Relaxed structures from a DFT study of F on O's site next to interstitial H in HfSiO4 (I41/amd)

They can include metastable forms and reference structures, such as a clean host or a free molecule. Learned potentials proposed many of the starting structures, and made any amorphous part.

A periodic cell (FHHf30O119Si30), relaxed in r2SCAN:
181
Lattice="9.8719 3.2906 8.956 3.2906 -9.8719 -8.956 -3.2906 9.8719 -8.956" pbc="T T T"
O 0.022 1.209 -16.013
Si 0 0.011 -14.916
O 1.197 -3.354 -14.499
O 1.167 0.09 -13.791
Hf 3.257 -0.022 -13.408
Si 0.003 3.297 -13.433
O 3.316 -2.09 -12.951
O 3.289 2.069 -13.031
O 0.006 4.519 -12.363
O -0.02 2.097 -12.341
Si 3.291 3.283 -11.95
Si 3.303 -3.317 -11.912
O 2.072 0 -11.504
O 4.51 0.005 -11.513
O -2.073 6.598 -11.519
O 2.077 3.288 -10.869
O 4.503 3.283 -10.868
O 2.082 -3.319 -10.846
O 4.514 -3.323 -10.838
Si 3.286 -6.584 -10.451
Si 3.296 -0.003 -10.44
Hf -0.001 3.305 -10.448
Hf 6.584 3.289 -10.45
O 6.585 -1.211 -10.029
O -0.006 1.223 -10.029
O 6.587 1.218 -10.032
O -0.004 5.392 -10.035
O 3.304 -7.805 -9.38
O 3.292 -5.379 -9.362
O 3.298 -1.221 -9.37
O 3.293 1.213 -9.366
O 3.289 5.376 -9.371
Si -0.001 0.004 -8.958
Si 6.586 0.004 -8.955
Hf 3.294 3.293 -8.961
Si 0.008 6.604 -8.95
Hf 3.302 -3.298 -8.942
O 1.222 -3.29 -8.535
O 5.371 -3.293 -8.527
O 1.216 3.302 -8.539
O 5.376 3.292 -8.546
O 7.815 3.288 -8.534
O 5.371 -6.602 -7.875
O 1.217 -0.003 -7.887
O 5.37 -0.002 -7.882
O 7.8 0.004 -7.878
O 1.206 6.538 -7.852
O -1.217 6.6 -7.885
Hf 3.292 -6.585 -7.462
Si 6.589 -3.308 -7.457
Hf 3.291 -0.001 -7.469
Si -0.001 3.293 -7.465
Si 6.591 3.288 -7.467
Hf 3.285 6.583 -7.462
O 3.293 2.078 -7.051
O 3.294 -4.509 -7.039
O 3.289 -2.078 -7.044
O 9.904 2.08 -7.031
O 3.296 4.509 -7.049
O 6.587 -4.53 -6.39
O 6.587 -2.09 -6.385
O 0.002 2.073 -6.394
O 6.574 2.073 -6.39
O -0.02 4.497 -6.379
O 6.577 4.505 -6.391
O -0.371 8.619 -6.187
Hf 6.587 -6.636 -5.994
Si 3.289 -3.29 -5.967
Hf 6.582 -0.007 -5.976
Si 3.29 3.293 -5.976
Hf 6.579 6.579 -5.972
Hf -0.024 6.571 -5.932
O 4.509 -6.597 -5.554
O 2.072 0.002 -5.567
O 4.505 -0.006 -5.562
O 8.65 0.01 -5.551
O 2.069 6.618 -5.55
O 4.499 6.593 -5.557
O 8.66 6.58 -5.555
O 2.072 -3.288 -4.894
O 4.504 -3.285 -4.894
O 8.656 -3.295 -4.894
O 2.07 3.297 -4.906
O 4.5 3.296 -4.896
O 8.636 3.287 -4.912
O 2.062 9.825 -4.909
Hf 6.582 -3.309 -4.483
Si 3.286 0.001 -4.497
Si 9.859 -0.008 -4.471
Hf -0.009 3.287 -4.482
Hf 6.573 3.289 -4.483
Si 3.287 6.599 -4.478
O 6.587 -5.378 -4.07
O 6.595 -1.224 -4.072
O -0.005 1.214 -4.063
O 6.575 1.21 -4.06
O -0.003 5.357 -4.052
O 6.571 5.372 -4.065
O 6.582 7.801 -4.064
O 9.865 -5.371 -3.406
O 3.276 -1.204 -3.41
O 9.853 -1.215 -3.388
O 3.285 1.221 -3.426
O 9.883 1.217 -3.405
O 3.285 5.38 -3.409
O 3.297 7.803 -3.393
Hf 3.295 -3.281 -2.982
Hf 9.866 -3.295 -2.983
Si 6.583 -0.014 -2.996
Hf 3.273 3.316 -2.998
Hf 9.863 3.308 -2.983
Si 6.581 6.586 -2.988
Hf 3.285 9.872 -2.988
O 5.368 -3.295 -2.577
O 7.794 -3.286 -2.563
O 11.935 -3.296 -2.561
O 1.192 3.316 -2.591
O 5.357 3.281 -2.558
O 7.79 3.319 -2.593
O 5.368 9.877 -2.569
O 1.211 0.001 -1.917
O 5.37 -0.038 -1.922
O 7.798 -0.001 -1.911
O 5.369 6.588 -1.911
O 7.795 6.595 -1.911
Si 6.574 -3.282 -1.493
Hf 9.89 0.002 -1.496
Hf 3.272 0.05 -1.548
Si 6.59 3.308 -1.503
Hf 3.298 6.59 -1.485
Si 6.581 9.881 -1.49
O 3.168 2.135 -1.157
O 9.869 -4.507 -1.076
O 9.869 -2.074 -1.069
O 3.348 -2.042 -1.067
O 9.865 2.079 -1.078
O 3.289 4.529 -1.074
O 6.551 -2.06 -0.418
O 6.677 2.097 -0.433
O 6.58 4.519 -0.424
O 6.58 8.666 -0.415
O 6.584 11.095 -0.412
Si 9.871 -3.293 0.001
Hf 0.033 -0.002 0.011
Hf 6.642 0.028 -0.023
Si 3.274 3.294 -0.021
Hf 6.581 6.59 -0.002
F 4.58 0.704 0.174
O 2.178 -0.03 0.384
O 8.672 0.013 0.406
O 4.51 6.581 0.418
O 8.658 6.589 0.413
O 4.506 3.288 1.04
O 8.654 -3.289 1.074
O 11.086 -3.299 1.076
H 4.389 -1.063 1.136
O 8.662 3.301 1.082
Si 9.882 0.003 1.495
Hf 6.582 3.297 1.48
Hf 6.587 9.872 1.5
Si 3.303 -0.194 1.564
O 6.616 -1.198 1.88
O 6.578 1.214 1.896
O 6.584 5.367 1.908
O 6.575 7.794 1.907
O 9.868 -1.214 2.565
O 3.367 1.123 2.55
O 9.869 1.216 2.568
Si 6.574 0.001 2.979
Hf 9.867 3.293 2.979
Si 6.579 6.58 2.985
O 5.365 3.283 3.385
O 7.792 3.291 3.398
O 7.789 0.01 4.058
O 7.79 6.579 4.065
Hf 9.868 0.004 4.479
Si 6.574 3.288 4.47
O 9.868 2.078 4.892
O 6.572 2.072 5.545
Si 9.861 3.291 5.967
O 8.658 3.289 7.051
